Relaxed point defects in SiP (Cmc21)

Each is one defect in a periodic cell, named by the atoms that it adds and removes. Nearby atoms may have rearranged, and its site needn't be the most stable one. Unless it was free, the lattice is the bulk crystal's, which may come from another functional.

One Si vacancy (P36Si35, charge +2), relaxed in r2SCAN+rVV10:
71
Lattice="-10.5526 0 0 -5.2763 -10.2542 0 0 0 13.8282" pbc="T T T"
Si -12.324 -6.753 0.562
Si -8.797 -6.754 0.559
Si -5.283 -6.749 0.553
Si -8.816 -1.313 1.341
Si -5.296 -1.318 1.329
Si -1.773 -1.311 1.342
Si -7.06 -4.145 1.537
Si -3.541 -4.144 1.533
Si -10.576 -4.146 1.554
P -5.3 -10.246 1.916
P -10.564 -6.371 1.948
P -7.043 -6.367 1.946
P -3.535 -6.365 1.948
P -7.059 -0.007 1.903
P -3.546 -0.008 1.901
P -8.814 -3.191 2.599
P -5.3 -3.193 2.581
P -1.79 -3.192 2.597
P -12.361 -7.945 4.843
P -8.76 -7.969 4.862
P -5.277 -0.895 5.429
P -1.713 -0.918 5.448
P -10.535 -4.786 5.528
P -8.828 -0.873 5.455
P -6.9 -4.929 5.575
P -3.606 -4.89 5.593
Si -10.569 -8.947 5.866
Si -7.322 -9.075 6.117
Si -13.837 -9.009 6.089
Si -12.294 -6.091 6.148
Si -8.77 -6.105 6.148
P -5.227 -6.308 6.173
Si -7.035 -1.292 6.813
Si -3.504 -1.308 6.807
Si -10.533 -1.282 6.907
Si -7.021 -3.584 7.449
Si -10.539 -3.562 7.471
Si -3.514 -3.562 7.489
Si -10.542 -8.938 8.229
Si -14.064 -8.977 8.404
Si -6.916 -8.944 8.387
Si -5.234 -6.093 8.446
Si -8.77 -6.156 8.483
Si -12.266 -6.147 8.484
P -8.748 -10.242 8.702
P -6.986 -0.042 8.795
P -12.289 -3.92 8.868
P -8.77 -3.926 8.853
P -5.267 -3.878 8.874
P -10.509 -0.089 8.89
P -14.049 -7.052 9.548
P -10.519 -7.119 9.548
P -6.974 -7.045 9.552
P -10.559 -2.339 11.778
P -7.044 -2.321 11.767
P -3.519 -2.315 11.768
P -14.087 -9.413 12.415
P -10.569 -9.412 12.409
P -7.049 -9.412 12.414
P -12.313 -5.513 12.462
P -8.802 -5.512 12.46
P -5.282 -5.505 12.455
Si -8.804 -1.378 12.827
Si -5.285 -1.373 12.818
Si -1.761 -1.376 12.828
Si -10.564 -4.205 13.042
Si -7.049 -4.201 13.022
Si -3.526 -4.2 13.018
Si -12.33 -9.022 13.799
Si -8.814 -9.022 13.797
Si -5.296 -9.02 13.801

One Si vacancy (P36Si35, charge -2), loosely relaxed in r2SCAN+rVV10:
71
Lattice="-10.5526 0 0 -5.2763 -10.2542 0 0 0 13.8282" pbc="T T T"
Si -12.319 -6.77 0.561
Si -8.791 -6.769 0.561
Si -5.279 -6.765 0.555
Si -5.292 -1.362 1.326
Si -8.807 -1.346 1.32
Si -1.775 -1.345 1.322
Si -10.571 -4.168 1.539
Si -7.045 -4.174 1.548
Si -3.542 -4.176 1.55
P -10.559 -6.389 1.948
P -7.053 -0.044 1.9
P -3.543 -0.043 1.9
P -0.02 -0.03 1.898
P -7.038 -6.398 1.959
P -3.528 -6.399 1.96
P -8.809 -3.213 2.592
P -5.295 -3.218 2.619
P -1.781 -3.213 2.596
P -12.305 -7.904 4.906
P -8.787 -7.901 4.903
P -5.269 -7.59 5.45
P -10.546 -4.672 5.498
P -8.777 -0.811 5.515
P -1.742 -0.81 5.516
P -5.258 -0.823 5.565
P -6.868 -4.89 5.765
P -3.668 -4.9 5.758
Si -10.544 -8.851 5.948
Si -14.072 -8.858 5.961
Si -7.023 -8.857 5.965
Si -12.292 -5.982 6.114
Si -8.787 -5.981 6.117
Si -10.532 -1.205 6.899
Si -7.033 -1.221 6.931
Si -3.476 -1.22 6.93
Si -5.26 -6.03 7.317
Si -10.548 -3.477 7.466
Si -7.034 -3.481 7.502
Si -3.509 -3.489 7.489
Si -14.03 -8.907 8.27
Si -10.532 -8.929 8.292
Si -7.046 -8.911 8.274
Si -12.28 -6.112 8.431
Si -8.781 -6.111 8.436
P -15.805 -10.218 8.819
P -5.266 -4.059 8.754
P -12.285 -10.235 8.87
P -8.773 -10.238 8.88
P -12.279 -3.882 8.861
P -8.809 -3.88 8.864
P -6.79 -6.874 9.108
P -3.721 -6.875 9.103
P -10.529 -7.057 9.54
P -10.556 -2.355 11.759
P -7.035 -2.366 11.756
P -3.523 -2.367 11.76
P -14.079 -9.426 12.404
P -10.564 -9.439 12.415
P -7.049 -9.426 12.404
P -5.278 -5.548 12.443
P -12.321 -5.537 12.458
P -8.788 -5.537 12.457
Si -8.795 -1.4 12.808
Si -5.282 -1.41 12.816
Si -1.766 -1.4 12.811
Si -10.56 -4.23 13.028
Si -7.033 -4.232 13.035
Si -3.535 -4.233 13.038
Si -12.326 -9.051 13.803
Si -8.809 -9.05 13.803
Si -5.291 -9.044 13.795

One Si vacancy (P36Si35, charge -4), loosely relaxed in r2SCAN+rVV10:
71
Lattice="-10.5526 0 0 -5.2763 -10.2542 0 0 0 13.8282" pbc="T T T"
Si -12.3 -9.005 0.066
Si -8.767 -8.999 0.082
Si -5.231 -8.458 0.327
Si -12.356 -6.752 0.717
Si -8.757 -6.746 0.754
Si -5.265 -1.377 1.422
Si -8.844 -1.266 1.463
Si -1.697 -1.275 1.47
Si -7.009 -4.31 1.587
Si -3.567 -4.341 1.585
Si -10.572 -4.141 1.635
P -3.622 -6.52 1.946
P -10.574 -6.346 2.039
P -7.014 -0.037 1.989
P -3.532 -0.039 1.997
P -5.283 -10.203 2.099
P -7.039 -6.449 2.101
P -5.28 -3.277 2.634
P -8.763 -3.213 2.599
P -1.827 -3.231 2.606
P -12.32 -7.883 4.773
P -8.809 -7.882 4.769
P -5.288 -7.873 4.794
P -10.562 -4.708 5.471
P -7.037 -4.716 5.485
P -3.533 -4.711 5.488
P -8.787 -0.804 5.452
P -5.275 -0.802 5.475
P -1.77 -0.808 5.456
Si -14.074 -8.83 5.846
Si -7.053 -8.832 5.846
Si -10.558 -8.828 5.869
Si -12.316 -6.02 6.044
Si -8.799 -6.022 6.04
Si -5.281 -6.021 6.084
Si -10.546 -1.192 6.83
Si -7.033 -1.199 6.854
Si -3.511 -1.197 6.859
Si -10.556 -3.479 7.405
Si -7.029 -3.479 7.414
Si -3.532 -3.481 7.423
Si -14.054 -8.897 8.184
Si -10.542 -8.912 8.202
Si -7.04 -8.895 8.186
Si -12.299 -6.088 8.383
Si -8.784 -6.09 8.38
Si -5.266 -6.064 8.428
P -12.303 -10.22 8.786
P -8.776 -10.219 8.799
P -5.264 -10.203 8.759
P -12.302 -3.864 8.8
P -8.793 -3.864 8.794
P -5.278 -3.84 8.831
P -14.05 -7.036 9.466
P -10.539 -7.034 9.453
P -7.032 -7.034 9.466
P -10.533 -2.294 11.925
P -7.056 -2.332 11.949
P -3.446 -2.326 11.948
P -5.265 -5.529 12.252
P -10.525 -9.432 12.536
P -14.111 -9.324 12.616
P -6.94 -9.316 12.637
P -12.297 -5.535 12.573
P -8.788 -5.55 12.599
Si -5.25 -1.399 12.918
Si -8.796 -1.281 12.968
Si -1.713 -1.269 12.968
Si -6.93 -4.328 13.071
Si -3.611 -4.318 13.061
Si -10.549 -4.214 13.136

One Si vacancy (P36Si35, charge -1, atomic moments summing to 0.5 μB), loosely relaxed in r2SCAN+rVV10:
71
Lattice="-10.5526 0 0 -5.2763 -10.2542 0 0 0 13.8282" pbc="T T T"
Si -12.322 -6.779 0.565
Si -8.792 -6.779 0.566
Si -5.281 -6.774 0.565
Si -5.292 -1.359 1.332
Si -8.81 -1.344 1.327
Si -1.775 -1.345 1.329
Si -10.575 -4.175 1.538
Si -7.049 -4.18 1.552
Si -3.543 -4.182 1.55
P -7.054 -0.042 1.906
P -3.542 -0.041 1.906
P -0.022 -0.029 1.906
P -10.561 -6.395 1.951
P -7.042 -6.402 1.965
P -3.528 -6.404 1.964
P -8.816 -3.217 2.59
P -5.296 -3.221 2.614
P -1.783 -3.219 2.594
P -12.308 -7.898 4.935
P -8.779 -7.9 4.934
P -5.268 -7.583 5.43
P -10.543 -4.683 5.524
P -8.779 -0.807 5.508
P -1.737 -0.806 5.514
P -5.258 -0.823 5.55
P -6.867 -4.865 5.743
P -3.665 -4.864 5.74
Si -10.543 -8.861 5.949
Si -14.08 -8.859 5.951
Si -7.014 -8.857 5.969
Si -12.303 -5.977 6.119
Si -8.77 -5.975 6.117
Si -10.53 -1.205 6.896
Si -7.031 -1.213 6.921
Si -3.479 -1.208 6.923
Si -5.251 -6.002 7.253
Si -10.543 -3.47 7.477
Si -7.032 -3.47 7.497
Si -3.503 -3.471 7.493
Si -14.034 -8.936 8.277
Si -10.536 -8.938 8.298
Si -7.045 -8.934 8.285
Si -12.281 -6.081 8.449
Si -8.779 -6.081 8.459
P -5.266 -4.062 8.741
P -15.806 -10.235 8.832
P -12.284 -10.245 8.875
P -8.778 -10.247 8.884
P -12.278 -3.861 8.875
P -8.799 -3.859 8.875
P -6.772 -6.869 9.043
P -3.737 -6.875 9.024
P -10.531 -7.05 9.52
P -10.556 -2.361 11.769
P -7.035 -2.37 11.766
P -3.524 -2.372 11.766
P -14.08 -9.431 12.407
P -10.565 -9.442 12.416
P -7.049 -9.431 12.408
P -5.279 -5.554 12.455
P -12.322 -5.55 12.458
P -8.788 -5.55 12.459
Si -8.795 -1.404 12.815
Si -5.281 -1.412 12.821
Si -1.767 -1.405 12.816
Si -10.562 -4.242 13.024
Si -7.035 -4.239 13.038
Si -3.534 -4.24 13.038
Si -12.328 -9.055 13.804
Si -8.81 -9.054 13.804
Si -5.292 -9.048 13.799

One Si vacancy (P36Si35, charge -3, atomic moments summing to 0.5 μB), loosely relaxed in r2SCAN+rVV10:
71
Lattice="-10.5526 0 0 -5.2763 -10.2542 0 0 0 13.8282" pbc="T T T"
Si -12.284 -9.008 0.093
Si -8.812 -9.004 0.104
Si -5.249 -8.53 0.464
Si -12.331 -6.745 0.682
Si -8.792 -6.739 0.695
Si -5.272 -1.392 1.423
Si -3.586 -4.36 1.521
Si -6.989 -4.345 1.52
Si -8.822 -1.28 1.481
Si -1.73 -1.285 1.49
Si -10.571 -4.137 1.609
P -3.62 -6.571 1.877
P -7.004 -6.532 1.96
P -10.571 -6.335 2.029
P -7.005 -0.043 2.013
P -3.557 -0.043 2.021
P -5.284 -10.239 2.17
P -8.745 -3.254 2.582
P -5.286 -3.315 2.606
P -1.843 -3.264 2.587
P -12.314 -7.889 4.787
P -8.802 -7.89 4.79
P -5.281 -7.875 4.806
P -10.557 -4.715 5.488
P -7.035 -4.723 5.494
P -3.528 -4.722 5.492
P -8.78 -0.811 5.466
P -5.268 -0.813 5.475
P -1.756 -0.81 5.465
Si -14.07 -8.837 5.854
Si -10.556 -8.84 5.867
Si -7.041 -8.836 5.856
Si -12.313 -6.025 6.059
Si -8.792 -6.026 6.061
Si -5.277 -6.025 6.098
Si -10.539 -1.195 6.845
Si -7.024 -1.199 6.861
Si -3.503 -1.199 6.859
Si -10.553 -3.481 7.418
Si -7.029 -3.481 7.42
Si -3.524 -3.481 7.419
Si -14.053 -8.896 8.192
Si -10.541 -8.909 8.201
Si -7.03 -8.894 8.193
Si -12.297 -6.087 8.398
Si -8.776 -6.088 8.398
Si -5.26 -6.064 8.441
P -12.298 -10.214 8.79
P -8.773 -10.214 8.791
P -5.259 -10.202 8.772
P -12.306 -3.863 8.807
P -8.789 -3.862 8.806
P -5.27 -3.837 8.825
P -14.046 -7.038 9.477
P -10.535 -7.037 9.46
P -7.023 -7.036 9.478
P -10.542 -2.251 11.926
P -7.083 -2.278 11.937
P -3.441 -2.274 11.929
P -5.273 -5.447 12.162
P -10.541 -9.436 12.528
P -12.291 -5.523 12.539
P -8.806 -5.527 12.552
P -14.153 -9.26 12.704
P -6.93 -9.262 12.728
Si -5.261 -1.395 12.918
Si -6.948 -4.298 13.013
Si -3.601 -4.288 13.006
Si -8.816 -1.248 12.989
Si -1.712 -1.247 12.996
Si -10.556 -4.191 13.11

One P vacancy (P35Si36, charge -3), relaxed in r2SCAN+rVV10:
71
Lattice="-10.5526 0 0 -5.2763 -10.2542 0 0 0 13.8282" pbc="T T T"
Si -12.321 -9.029 0.015
Si -8.808 -9.028 0.009
Si -5.289 -9.026 0.009
Si -8.794 -6.751 0.611
Si -12.311 -6.749 0.614
Si -5.277 -6.744 0.6
Si -8.814 -1.325 1.37
Si -5.293 -1.333 1.361
Si -1.771 -1.321 1.371
Si -3.533 -4.152 1.61
Si -10.567 -4.141 1.601
Si -7.049 -4.148 1.606
P -7.055 -0.019 1.941
P -3.543 -0.016 1.937
P -5.297 -10.253 1.952
P -10.557 -6.367 2.007
P -7.034 -6.376 2.01
P -3.529 -6.381 2.01
P -8.811 -3.182 2.657
P -5.293 -3.185 2.659
P -1.776 -3.181 2.66
P -12.356 -7.949 4.952
P -8.741 -7.942 4.953
P -6.965 -4.796 5.568
P -3.589 -4.815 5.583
P -10.556 -4.733 5.569
P -5.25 -0.811 5.579
P -8.793 -0.738 5.589
P -1.738 -0.707 5.615
Si -10.545 -8.832 5.944
Si -14.378 -8.686 5.88
Si -6.757 -8.678 5.938
Si -5.274 -6.522 5.881
Si -12.329 -6.035 6.101
Si -8.761 -6.021 6.098
Si -10.536 -1.195 6.939
Si -7.024 -1.23 6.926
Si -3.481 -1.222 6.951
Si -7.013 -3.509 7.44
Si -3.531 -3.529 7.438
Si -10.553 -3.478 7.483
Si -7.041 -8.953 8.245
Si -14.074 -8.941 8.206
Si -10.54 -8.944 8.281
Si -5.255 -6.195 8.265
Si -12.307 -6.117 8.438
Si -8.759 -6.104 8.436
P -5.27 -3.995 8.808
P -12.317 -3.897 8.849
P -8.771 -3.878 8.844
P -15.813 -10.242 8.898
P -12.303 -10.242 8.85
P -3.516 0 8.9
P -14.077 -7.065 9.472
P -10.527 -7.042 9.502
P -6.99 -7.049 9.476
P -10.554 -2.343 11.799
P -7.038 -2.345 11.797
P -3.517 -2.348 11.807
P -14.075 -9.411 12.445
P -10.562 -9.415 12.442
P -7.044 -9.412 12.443
P -12.311 -5.51 12.515
P -8.794 -5.51 12.513
P -5.276 -5.509 12.502
Si -8.797 -1.383 12.855
Si -5.281 -1.385 12.85
Si -1.76 -1.381 12.858
Si -10.556 -4.202 13.09
Si -7.04 -4.2 13.093
Si -3.525 -4.205 13.099

One P vacancy (P35Si36, charge -2, atomic moments summing to 0.4 μB), loosely relaxed in r2SCAN+rVV10:
71
Lattice="-10.5526 0 0 -5.2763 -10.2542 0 0 0 13.8282" pbc="T T T"
Si -12.326 -9.032 0.028
Si -8.815 -9.032 0.024
Si -5.294 -9.03 0.024
Si -12.316 -6.753 0.622
Si -8.798 -6.754 0.618
Si -5.281 -6.75 0.609
Si -8.815 -1.327 1.385
Si -5.296 -1.338 1.378
Si -1.774 -1.324 1.386
Si -7.053 -4.154 1.62
Si -3.54 -4.156 1.625
Si -10.573 -4.141 1.618
P -10.56 -6.369 2.011
P -7.038 -6.384 2.014
P -3.533 -6.386 2.016
P -7.056 -0.022 1.954
P -3.547 -0.021 1.951
P -0.023 -0.004 1.963
P -8.812 -3.185 2.671
P -5.299 -3.192 2.673
P -1.784 -3.184 2.674
P -12.29 -7.912 4.92
P -8.807 -7.906 4.919
P -6.936 -4.909 5.519
P -3.605 -4.914 5.54
P -10.55 -4.681 5.528
P -5.248 -0.811 5.53
P -8.81 -0.643 5.547
P -1.715 -0.625 5.564
Si -5.278 -6.742 5.946
Si -10.542 -8.856 5.955
Si -14.164 -8.629 5.973
Si -6.951 -8.622 6.006
Si -12.292 -6.002 6.087
Si -8.792 -5.996 6.087
Si -7.03 -1.233 6.866
Si -3.47 -1.226 6.895
Si -10.533 -1.139 6.912
Si -7.021 -3.552 7.343
Si -3.514 -3.561 7.353
Si -10.548 -3.438 7.443
Si -10.536 -8.962 8.294
Si -14.009 -8.927 8.283
Si -7.082 -8.93 8.308
Si -5.256 -6.223 8.289
Si -12.284 -6.1 8.427
Si -8.777 -6.091 8.429
P -5.264 -3.992 8.726
P -12.316 -3.87 8.802
P -8.762 -3.855 8.791
P -7.001 -0.047 8.849
P -5.257 -10.195 8.868
P -3.522 -0.045 8.888
P -14.046 -7.029 9.501
P -10.528 -7.046 9.506
P -7.018 -7.017 9.51
P -3.52 -2.352 11.825
P -10.557 -2.343 11.816
P -7.04 -2.349 11.817
P -14.081 -9.413 12.461
P -10.567 -9.418 12.457
P -7.05 -9.414 12.46
P -12.313 -5.509 12.527
P -8.8 -5.507 12.525
P -5.279 -5.507 12.517
Si -8.8 -1.384 12.871
Si -5.284 -1.389 12.868
Si -1.764 -1.384 12.874
Si -10.562 -4.201 13.107
Si -7.044 -4.204 13.109
Si -3.527 -4.208 13.114

One interstitial Si atom (P36Si37, charge +2), loosely relaxed in r2SCAN+rVV10:
73
Lattice="-10.5526 0 0 -5.2763 -10.2542 0 0 0 13.8282" pbc="T T T"
Si -8.793 -6.804 0.545
Si -5.261 -6.805 0.545
Si -12.304 -6.793 0.574
Si -1.761 -1.362 1.335
Si -8.791 -1.309 1.304
Si -5.282 -1.309 1.301
Si -7.043 -4.247 1.403
Si -10.601 -4.227 1.579
Si -3.47 -4.232 1.566
P -7.032 -6.423 1.929
P -10.568 -0.045 1.92
P -7.044 -0.031 1.932
P -3.522 -0.045 1.922
P -10.544 -6.438 1.965
P -3.519 -6.439 1.965
P -8.74 -3.234 2.501
P -5.332 -3.242 2.484
P -1.766 -3.221 2.636
Si -7.002 -2.619 4.206
P -12.32 -7.861 4.819
P -8.795 -7.861 4.83
P -5.292 -7.859 4.825
P -10.569 -4.661 5.512
P -3.515 -4.657 5.513
P -1.757 -0.774 5.484
P -7.052 -4.624 5.626
P -8.778 -0.808 5.561
P -5.3 -0.803 5.559
Si -14.072 -8.805 5.887
Si -10.562 -8.796 5.889
Si -7.041 -8.807 5.91
Si -12.312 -5.989 6.083
Si -8.85 -5.992 6.081
Si -5.232 -5.981 6.081
Si -10.576 -1.175 6.905
Si -3.483 -1.173 6.901
Si -7.031 -1.132 6.997
Si -10.569 -3.447 7.469
Si -3.514 -3.444 7.469
Si -7.044 -3.397 7.587
Si -14.073 -8.883 8.232
Si -10.536 -8.879 8.233
Si -7.028 -8.882 8.249
Si -12.3 -6.056 8.424
Si -8.767 -6.044 8.436
Si -5.28 -6.041 8.433
P -8.779 -10.19 8.831
P -5.264 -10.194 8.831
P -12.298 -10.141 8.886
P -12.313 -3.843 8.853
P -8.826 -3.837 8.886
P -5.249 -3.833 8.883
P -14.067 -7.005 9.467
P -10.533 -7.001 9.473
P -7.021 -7.003 9.496
P -7.026 -2.36 11.725
P -10.545 -2.377 11.777
P -3.503 -2.376 11.773
P -7.038 -9.455 12.407
P -14.07 -9.444 12.412
P -10.558 -9.444 12.416
P -8.814 -5.575 12.436
P -5.24 -5.574 12.438
P -12.298 -5.533 12.489
Si -8.78 -1.415 12.794
Si -5.273 -1.419 12.792
Si -1.751 -1.418 12.826
Si -7.034 -4.273 12.919
Si -10.535 -4.233 13.05
Si -3.524 -4.236 13.041
Si -12.318 -9.053 13.798
Si -8.795 -9.075 13.802
Si -5.286 -9.076 13.799

One interstitial Si atom (P36Si37, charge +4), relaxed in r2SCAN+rVV10:
73
Lattice="-10.5526 0 0 -5.2763 -10.2542 0 0 0 13.8282" pbc="T T T"
Si -8.815 -9.063 0.098
Si -12.325 -9.045 0.08
Si -5.305 -9.045 0.079
Si -12.326 -6.788 0.684
Si -8.802 -6.791 0.676
Si -5.278 -6.787 0.677
Si -8.812 -1.203 1.397
Si -5.294 -1.342 1.457
Si -1.779 -1.339 1.454
Si -10.679 -4.234 1.597
Si -6.955 -4.234 1.596
Si -3.544 -4.188 1.681
P -7.038 -0.002 2.044
P -3.544 -0.04 2.042
P -0.048 -0.003 2.042
P -10.564 -6.414 2.078
P -7.045 -6.414 2.075
P -3.531 -6.407 2.079
P -8.817 -3.224 2.446
P -5.308 -3.224 2.726
P -1.782 -3.22 2.718
Si -8.807 -3.226 4.719
P -12.276 -7.905 4.786
P -8.795 -7.903 4.841
P -5.299 -7.909 4.756
P -3.51 -4.665 5.471
P -5.26 -0.837 5.483
P -1.736 -0.839 5.486
P -8.78 -0.98 5.616
P -7.135 -4.655 5.655
P -10.454 -4.643 5.666
Si -14.059 -8.846 5.752
Si -10.546 -8.869 5.911
Si -7.025 -8.867 5.896
Si -12.369 -6.025 5.992
Si -5.207 -6.018 5.979
Si -8.791 -6.112 6.202
Si -3.494 -1.202 6.88
Si -10.61 -1.234 6.964
Si -6.93 -1.238 6.958
Si -3.505 -3.472 7.458
Si -10.537 -3.455 7.636
Si -7.028 -3.466 7.627
Si -14.04 -9.043 8.121
Si -7.008 -8.925 8.24
Si -10.528 -8.931 8.252
Si -12.206 -6.063 8.378
Si -5.304 -6.071 8.359
Si -8.758 -6.105 8.55
P -15.798 -10.235 8.849
P -8.758 -10.236 8.823
P -12.278 -10.248 8.852
P -12.343 -3.893 8.903
P -5.215 -3.899 8.892
P -8.774 -3.884 8.995
P -14.031 -7.086 9.197
P -10.549 -7.064 9.523
P -6.962 -7.062 9.517
P -10.569 -2.357 11.87
P -7.032 -2.358 11.867
P -3.523 -2.365 11.903
P -14.088 -9.424 12.521
P -10.566 -9.436 12.527
P -7.059 -9.435 12.526
P -12.334 -5.556 12.577
P -8.798 -5.572 12.562
P -5.263 -5.56 12.568
Si -8.8 -1.401 12.885
Si -5.286 -1.403 12.936
Si -1.765 -1.401 12.936
Si -10.562 -4.251 13.085
Si -7.044 -4.252 13.085
Si -3.532 -4.233 13.154

One interstitial Si atom (P36Si37, charge -2), loosely relaxed in r2SCAN+rVV10:
73
Lattice="-10.5526 0 0 -5.2763 -10.2542 0 0 0 13.8282" pbc="T T T"
Si -5.215 -6.95 0.507
Si -8.919 -6.919 0.456
Si -12.325 -6.832 0.622
Si -8.809 -1.373 1.337
Si -1.775 -1.333 1.325
Si -5.266 -1.359 1.359
P -7.092 -7.514 1.587
Si -10.542 -4.186 1.622
Si -3.58 -4.197 1.634
P -8.811 -10.239 1.833
P -10.543 -0.029 1.817
P -7.052 -0.054 1.883
P -10.532 -6.436 1.992
P -3.58 -6.445 2.008
Si -7.041 -4.27 1.963
P -1.785 -3.21 2.606
P -8.866 -3.134 2.705
P -5.245 -3.126 2.714
Si -6.992 -6.156 3.374
P -8.77 -7.704 4.811
P -5.326 -7.678 4.766
P -12.328 -7.854 4.956
P -1.748 -0.7 5.544
P -10.586 -4.638 5.594
P -7.049 -4.594 5.626
P -3.501 -4.627 5.588
P -8.768 -0.735 5.609
P -5.286 -0.739 5.606
Si -7.023 -8.708 5.898
Si -14.126 -8.765 6.007
Si -10.526 -8.766 5.994
Si -8.804 -5.917 6.142
Si -5.274 -5.907 6.128
Si -12.317 -5.972 6.171
Si -10.548 -1.119 6.941
Si -3.494 -1.119 6.943
Si -7.024 -1.143 7.016
Si -10.559 -3.401 7.525
Si -3.508 -3.399 7.527
Si -7.028 -3.4 7.595
Si -7.02 -8.823 8.238
Si -14.026 -8.894 8.331
Si -10.566 -8.885 8.324
Si -12.294 -6.038 8.508
Si -8.785 -6.04 8.479
Si -5.237 -6.044 8.47
P -8.755 -10.153 8.877
P -5.282 -10.159 8.879
P -12.302 -3.809 8.909
P -8.81 -3.822 8.923
P -5.234 -3.825 8.929
P -12.285 -10.236 8.975
P -7.009 -6.973 9.52
P -14.051 -6.995 9.566
P -10.526 -6.987 9.558
P -10.549 -2.432 11.806
P -3.528 -2.446 11.815
P -7.028 -2.623 11.959
P -14 -9.594 12.309
P -10.618 -9.598 12.318
P -7.035 -9.495 12.321
P -8.771 -5.539 12.527
P -12.323 -5.561 12.552
P -5.319 -5.573 12.555
Si -8.763 -1.519 12.844
Si -1.764 -1.441 12.82
Si -5.3 -1.515 12.863
Si -10.557 -4.265 13.115
Si -3.55 -4.279 13.129
Si -7.044 -4.37 13.395
Si -5.204 -9.154 13.659
Si -8.868 -9.131 13.654
Si -12.315 -9.108 13.761

One interstitial Si atom (P36Si37, charge -4), loosely relaxed in r2SCAN+rVV10:
73
Lattice="-10.5526 0 0 -5.2763 -10.2542 0 0 0 13.8282" pbc="T T T"
Si -12.309 -6.823 0.422
Si -8.795 -6.797 0.533
Si -5.271 -6.787 0.517
Si -1.774 -1.385 1.333
Si -3.532 -4.134 1.406
Si -8.783 -1.355 1.415
Si -5.299 -1.358 1.388
Si -10.523 -4.157 1.451
Si -7.046 -4.142 1.584
P -10.59 -6.387 1.844
P -3.49 -6.365 1.832
P -7.037 -6.396 1.908
P -0.032 -0.05 1.906
P -7.043 -0.012 1.945
P -3.524 -0.049 1.906
P -1.767 -3.27 2.529
P -5.326 -3.171 2.706
P -8.688 -3.129 2.789
Si -6.981 -2.113 4.235
P -8.781 -7.854 4.921
P -5.291 -7.814 4.917
P -12.304 -7.849 4.955
P -8.77 -0.754 5.489
P -5.292 -0.808 5.481
P -10.545 -4.698 5.647
P -3.508 -4.656 5.633
P -7.085 -4.599 5.616
P -1.765 -0.776 5.592
Si -14.087 -8.776 5.974
Si -10.502 -8.838 5.954
Si -7.032 -8.804 5.976
Si -12.311 -5.995 6.219
Si -8.778 -6.034 6.22
Si -5.311 -5.943 6.17
Si -7.031 -1.239 6.823
Si -10.553 -1.18 6.963
Si -3.504 -1.119 7.002
Si -10.557 -3.44 7.553
Si -7.079 -3.443 7.564
Si -3.515 -3.405 7.558
Si -14.067 -8.896 8.299
Si -10.519 -8.919 8.296
Si -7.011 -8.897 8.329
Si -8.816 -6.111 8.549
Si -5.276 -6.049 8.508
Si -12.315 -6.085 8.558
P -12.288 -10.223 8.793
P -5.267 -10.215 8.896
P -12.315 -3.857 8.937
P -8.811 -3.89 8.949
P -5.291 -3.832 8.92
P -8.735 -10.182 8.962
P -10.577 -7.082 9.614
P -14.081 -7.029 9.583
P -7.01 -7.025 9.574
P -3.501 -2.413 11.736
P -10.532 -2.403 11.782
P -7.025 -2.394 11.818
P -12.292 -5.735 12.24
P -14.094 -9.543 12.395
P -10.529 -9.54 12.401
P -7.036 -9.487 12.414
P -8.769 -5.571 12.442
P -5.272 -5.565 12.412
Si -1.755 -1.464 12.821
Si -3.419 -4.34 12.922
Si -8.797 -1.498 12.899
Si -5.243 -1.499 12.878
Si -10.627 -4.333 12.974
Si -7.019 -4.256 13.072
Si -12.328 -9.107 13.746
Si -8.806 -9.078 13.79
Si -5.282 -9.077 13.791

One interstitial Si atom (P36Si37, charge +1, atomic moments summing to 0.4 μB), loosely relaxed in r2SCAN+rVV10:
73
Lattice="-10.5526 0 0 -5.2763 -10.2542 0 0 0 13.8282" pbc="T T T"
Si -12.311 -6.783 0.538
Si -8.804 -6.782 0.542
Si -5.278 -6.782 0.546
Si -8.809 -1.334 1.33
Si -5.292 -1.287 1.296
Si -1.77 -1.345 1.328
Si -10.574 -4.176 1.528
Si -7.104 -4.202 1.47
Si -3.462 -4.215 1.558
P -10.562 -6.395 1.932
P -7.045 -6.399 1.932
P -3.516 -6.424 1.942
P -7.059 -0.016 1.902
P -3.531 -0.027 1.913
P -0.023 -0.032 1.912
P -5.316 -3.222 2.474
P -8.796 -3.212 2.59
P -1.756 -3.208 2.612
Si -6.535 -2.619 4.353
P -12.322 -7.867 4.832
P -8.788 -7.882 4.822
P -5.282 -7.873 4.835
P -10.562 -4.692 5.52
P -3.516 -4.68 5.522
P -8.789 -0.8 5.536
P -1.752 -0.795 5.493
P -7.03 -4.664 5.593
P -5.299 -0.801 5.562
Si -14.071 -8.818 5.906
Si -10.541 -8.771 5.892
Si -7.038 -8.824 5.903
Si -12.311 -6.003 6.097
Si -8.837 -6.04 6.087
Si -5.242 -6.001 6.097
Si -10.557 -1.187 6.905
Si -3.484 -1.193 6.897
Si -7.052 -1.164 6.971
Si -10.566 -3.465 7.462
Si -3.526 -3.463 7.465
Si -7.051 -3.435 7.544
Si -14.077 -8.886 8.244
Si -10.539 -8.881 8.234
Si -7.03 -8.898 8.243
Si -12.309 -6.07 8.437
Si -8.788 -6.085 8.436
Si -5.281 -6.064 8.441
P -8.784 -10.206 8.823
P -5.268 -10.205 8.834
P -12.318 -3.85 8.848
P -12.297 -10.162 8.859
P -8.821 -3.873 8.868
P -5.268 -3.851 8.873
P -14.073 -7.015 9.493
P -10.551 -7.02 9.505
P -7.03 -7.029 9.499
P -7.044 -2.349 11.744
P -10.558 -2.355 11.76
P -3.514 -2.364 11.764
P -14.089 -9.439 12.399
P -10.557 -9.438 12.402
P -7.045 -9.436 12.405
P -12.325 -5.533 12.45
P -8.805 -5.543 12.441
P -5.27 -5.545 12.447
Si -8.802 -1.406 12.816
Si -5.278 -1.408 12.791
Si -1.761 -1.403 12.818
Si -10.566 -4.227 13.02
Si -7.044 -4.236 12.975
Si -3.533 -4.226 13.033
Si -8.804 -9.053 13.795
Si -5.292 -9.057 13.798
Si -12.33 -9.049 13.776
